Relaxed point defects in RuSTe (P213)

Each is one defect in a periodic cell, named by the atoms that it adds and removes. Nearby atoms may have rearranged, and its site needn't be the most stable one. Unless it was free, the lattice is the bulk crystal's, which may come from another functional.

S in place of one Ru atom (Ru15S17Te16, charge +2), loosely relaxed in r2SCAN+rVV10:
48
Lattice="6.0352 -6.0352 -6.0352 6.0352 6.0352 -6.0352 6.0352 -6.0352 6.0352" pbc="T T T"
Te 9.787 -2.268 -8.314
Te 8.443 -5.244 -6.817
Te 8.323 0.717 -6.755
S 6.843 3.568 -6.783
S 12.78 -2.306 -6.74
Ru 12.005 -0.091 -6.151
Ru 15.01 -2.943 -5.959
Ru 8.979 -2.938 -5.95
Te 11.344 -3.758 -5.296
Te 5.266 -3.643 -5.261
S 9.774 -0.725 -5.34
S 15.626 -6.794 -5.228
Te 12.784 -6.756 -3.761
Te 6.784 -0.752 -3.76
Te 12.788 -0.739 -3.754
S 8.371 -3.721 -3.715
S 14.38 -3.736 -3.723
S 8.359 2.29 -3.736
Te 6.82 -6.82 -3.646
Ru 9.134 -5.946 -3.116
Ru 15.146 -5.94 -3.089
Ru 9.137 0.093 -3.125
Ru 6.12 -3.117 -2.937
Ru 12.16 -3.12 -2.927
Ru 6.112 2.925 -2.947
Te 9.797 -8.307 -2.297
S 5.322 -5.32 -2.327
S 11.357 -5.316 -2.304
Te 3.759 -2.28 -2.289
Te 9.809 -2.254 -2.269
S 5.343 0.718 -2.332
S 12.79 -8.345 -0.749
Te 8.324 -5.281 -0.746
S 6.741 -2.281 -0.722
Te 8.331 0.73 -0.742
Ru 11.982 -6.138 -0.076
Ru 5.945 -0.076 -0.101
S 12.052 -0.024 -0.007
Ru 2.96 -2.955 0.077
Ru 8.968 -2.921 0.086
S 9.747 -6.744 0.697
Te 5.328 -3.762 0.701
Te 11.327 -3.764 0.729
S 3.718 -0.733 0.685
S 8.352 -3.727 2.297
Ru 9.12 -5.948 2.919
Ru 6.13 -3.084 3.067
S 5.296 -5.222 3.555

S in place of one Ru atom (Ru15S17Te16, charge +4, atomic moments summing to 1.8 μB), loosely relaxed in r2SCAN+rVV10:
48
Lattice="6.0352 -6.0352 -6.0352 6.0352 6.0352 -6.0352 6.0352 -6.0352 6.0352" pbc="T T T"
Te 12.854 -0.787 -9.672
Te 9.788 -2.273 -8.318
Te 8.451 -5.237 -6.821
Te 8.326 0.703 -6.752
S 6.874 3.478 -6.82
S 12.783 -2.307 -6.74
Ru 12.008 -0.097 -6.153
Ru 15.012 -2.948 -5.961
Ru 8.966 -2.933 -5.947
Te 11.346 -3.755 -5.302
Te 5.262 -3.608 -5.255
S 9.781 -0.726 -5.339
S 15.577 -6.804 -5.217
Te 12.777 -6.753 -3.758
Te 6.786 -0.747 -3.76
Te 12.797 -0.743 -3.762
S 8.377 -3.719 -3.717
S 14.384 -3.738 -3.725
S 8.359 2.292 -3.734
Ru 9.127 -5.938 -3.124
Ru 15.169 -5.934 -3.099
Ru 9.148 0.094 -3.12
Ru 6.128 -3.124 -2.941
Ru 12.165 -3.119 -2.915
Ru 6.112 2.922 -2.948
Te 9.788 -8.305 -2.296
S 5.327 -5.325 -2.31
S 11.343 -5.325 -2.307
Te 3.761 -2.278 -2.294
Te 9.807 -2.252 -2.268
S 5.341 0.714 -2.331
S 12.803 -8.343 -0.739
Te 8.326 -5.282 -0.744
S 6.726 -2.275 -0.73
Te 8.321 0.731 -0.745
Ru 11.977 -6.154 -0.08
Ru 5.936 -0.076 -0.104
S 12.054 -12.045 0.003
Ru 2.951 -2.927 0.084
Ru 8.969 -2.912 0.09
S 9.747 -6.742 0.7
Te 5.332 -3.769 0.694
Te 11.324 -3.766 0.733
S 3.732 -0.716 0.7
S 8.355 -3.728 2.301
Ru 9.115 -5.951 2.921
Ru 6.131 -3.093 3.093
S 5.281 -5.209 3.518

S in place of one Ru atom (Ru15S17Te16, charge -2), loosely relaxed in r2SCAN+rVV10:
48
Lattice="6.0352 -6.0352 -6.0352 6.0352 6.0352 -6.0352 6.0352 -6.0352 6.0352" pbc="T T T"
Ru 9.084 0.092 -9.067
Ru 12.179 -3.083 -8.964
Te 9.813 -2.261 -8.265
S 12.794 -2.303 -6.76
S 6.905 3.562 -6.782
Te 8.289 -5.296 -6.743
Te 14.376 -5.28 -6.748
S 6.739 -2.319 -6.697
Te 8.332 0.739 -6.724
Ru 12.04 -0.085 -6.154
Ru 9.013 -2.936 -5.931
Te 11.34 -3.766 -5.287
S 9.776 -0.721 -5.326
Te 5.332 2.302 -5.295
Te 5.289 -3.754 -5.205
S 15.586 -6.838 -5.125
Te 6.789 -6.766 -3.839
Te 12.799 -6.77 -3.732
S 8.387 -3.72 -3.702
S 14.411 -3.747 -3.7
Te 6.765 -0.739 -3.745
S 8.353 2.321 -3.729
Ru 9.102 0.137 -3.175
Ru 9.152 -5.95 -3.081
Ru 3.126 0.104 -3.077
Ru 6.138 -3.06 -2.895
Ru 12.205 -3.137 -2.941
Te 9.809 -8.29 -2.256
S 5.367 -5.328 -2.324
S 11.368 -5.303 -2.297
S 5.339 0.739 -2.302
Te 3.798 -2.254 -2.246
Te 9.898 -2.158 -2.191
Te 8.344 -5.279 -0.759
S 11.314 -0.141 -0.794
S 6.784 -2.274 -0.684
Ru 11.996 -6.115 -0.067
Ru 5.974 -0.081 -0.059
Ru 9.005 -8.954 0.119
Ru 3.009 -2.976 0.112
Ru 8.968 -2.941 0.136
S 9.782 -6.741 0.708
Te 5.358 -3.764 0.723
S 3.751 -0.716 0.686
Te 6.861 -6.84 2.2
S 8.373 -3.745 2.335
Ru 6.14 -3.117 3.102
S 5.275 -5.251 3.43

S in place of one Ru atom (Ru15S17Te16, charge +3, atomic moments summing to 0.9 μB), loosely relaxed in r2SCAN+rVV10:
48
Lattice="6.0352 -6.0352 -6.0352 6.0352 6.0352 -6.0352 6.0352 -6.0352 6.0352" pbc="T T T"
S 11.354 0.705 -8.363
Te 9.788 -2.273 -8.316
S 6.863 3.487 -6.811
S 12.783 -2.305 -6.738
Te 8.331 0.708 -6.746
Ru 12.006 -0.095 -6.151
S 18.081 -6.027 -6.034
Ru 8.97 -2.937 -5.952
Ru 15.011 -2.948 -5.959
Te 11.346 -3.757 -5.302
Te 5.264 -3.614 -5.258
S 9.778 -0.728 -5.331
S 15.618 -6.793 -5.218
Te 12.784 -6.751 -3.76
Te 6.783 -0.752 -3.761
Te 12.797 -0.731 -3.756
S 8.377 -3.721 -3.718
S 14.383 -3.739 -3.723
S 8.359 2.291 -3.732
Te 6.821 -6.819 -3.644
Ru 9.134 -5.941 -3.119
Ru 15.142 -5.938 -3.08
Ru 9.141 0.093 -3.123
Ru 6.123 -3.126 -2.941
Ru 12.164 -3.111 -2.922
Ru 6.116 2.921 -2.944
Te 9.788 -8.301 -2.296
S 11.349 -5.318 -2.308
Te 3.758 -2.274 -2.293
Te 9.803 -2.253 -2.264
S 5.347 0.715 -2.331
S 12.803 -8.352 -0.759
Te 2.407 0.79 -0.789
Te 8.322 -5.283 -0.747
S 6.728 -2.275 -0.726
Te 8.336 0.725 -0.74
Ru 11.985 -6.154 -0.082
Ru 5.948 -0.075 -0.101
Ru 2.946 -2.921 0.087
Ru 8.96 -2.923 0.088
S 9.748 -6.742 0.695
Te 5.324 -3.771 0.693
Te 11.319 -3.767 0.738
S 3.738 -0.713 0.694
S 8.347 -3.727 2.3
Ru 9.126 -5.943 2.913
Ru 6.121 -3.082 3.073
S 5.286 -5.217 3.544

S in place of one Ru atom (Ru15S17Te16, charge +5, atomic moments summing to 2.7 μB), loosely relaxed in r2SCAN+rVV10:
48
Lattice="6.0352 -6.0352 -6.0352 6.0352 6.0352 -6.0352 6.0352 -6.0352 6.0352" pbc="T T T"
Te 9.791 -2.277 -8.319
Te 8.473 -5.24 -6.822
S 6.766 -2.299 -6.764
S 6.876 3.466 -6.825
S 12.782 -2.31 -6.737
Te 8.323 0.698 -6.748
Ru 12.012 -0.098 -6.159
S 6.055 -5.995 -6.009
Ru 15.011 -2.949 -5.958
Ru 8.962 -2.943 -5.947
Te 11.345 -3.761 -5.3
Te 5.263 -3.606 -5.252
S 9.78 -0.74 -5.349
S 15.534 -6.823 -5.206
Te 12.768 -6.751 -3.76
Te 12.808 -0.755 -3.772
Te 6.785 -0.746 -3.757
S 8.373 -3.714 -3.714
S 14.382 -3.737 -3.728
S 8.359 2.295 -3.735
Te 6.828 -6.818 -3.612
Ru 9.132 -5.934 -3.132
Ru 15.175 -5.937 -3.11
Ru 9.159 0.098 -3.123
Ru 6.116 2.931 -2.953
Ru 12.156 -9.138 -2.925
Ru 6.127 -3.123 -2.94
Ru 12.164 -3.123 -2.914
Te 9.779 -8.302 -2.29
S 5.329 -5.311 -2.306
S 11.348 -5.326 -2.302
Te 3.757 -2.279 -2.295
Te 9.807 -2.255 -2.267
S 5.345 0.718 -2.332
Te 8.315 0.74 -0.757
Te 8.333 -5.286 -0.744
S 6.727 -2.279 -0.733
Ru 11.98 -6.15 -0.072
Ru 5.935 -0.078 -0.107
Ru 2.945 -2.926 0.084
Ru 8.962 -2.9 0.097
S 9.751 -6.743 0.701
Te 5.329 -3.767 0.687
Te 11.327 -3.764 0.733
S 3.737 -0.724 0.702
S 8.35 -3.73 2.308
Ru 9.114 -5.945 2.92
S 5.264 -5.199 3.459

S in place of one Ru atom (Ru15S17Te16, charge -1, atomic moments summing to 0.8 μB), loosely relaxed in r2SCAN+rVV10:
48
Lattice="6.0352 -6.0352 -6.0352 6.0352 6.0352 -6.0352 6.0352 -6.0352 6.0352" pbc="T T T"
Ru 9.11 0.104 -9.091
Ru 12.175 -3.086 -8.962
Te 9.816 -2.254 -8.276
Te 8.315 -5.262 -6.765
Te 14.35 -5.271 -6.751
S 12.788 -2.298 -6.754
S 6.898 3.529 -6.798
S 6.745 -2.305 -6.701
Te 8.334 0.732 -6.729
Ru 12.03 -0.084 -6.136
Ru 9.017 -2.922 -5.931
Te 11.342 -3.759 -5.293
S 9.776 -0.715 -5.315
Te 5.322 2.292 -5.288
S 15.584 -6.83 -5.168
Te 5.295 -3.749 -5.236
Te 6.79 -6.772 -3.822
Te 12.803 -6.766 -3.739
S 8.383 -3.716 -3.702
S 14.415 -3.736 -3.704
Te 6.77 -0.739 -3.749
S 8.354 2.325 -3.72
Ru 9.149 -5.944 -3.081
Ru 3.116 0.1 -3.09
Ru 9.111 0.14 -3.14
Ru 12.171 -9.145 -2.922
Ru 6.137 -3.068 -2.901
Ru 12.205 -3.139 -2.944
Te 9.806 -8.284 -2.26
S 5.375 -5.328 -2.325
S 11.366 -5.308 -2.303
Te 3.794 -2.256 -2.252
S 5.34 0.731 -2.308
Te 9.885 -2.178 -2.202
Te 8.339 -5.279 -0.751
S 6.774 -2.277 -0.695
S 11.443 -0.265 -0.744
Ru 11.993 -6.117 -0.071
Ru 5.958 -0.08 -0.07
Ru 9.002 -8.95 0.113
Ru 2.997 -2.966 0.11
Ru 8.964 -2.934 0.13
S 9.772 -6.74 0.708
Te 5.353 -3.761 0.731
S 3.733 -0.706 0.692
Te 6.839 -6.825 2.224
S 8.371 -3.736 2.335
S 5.259 -5.231 3.49
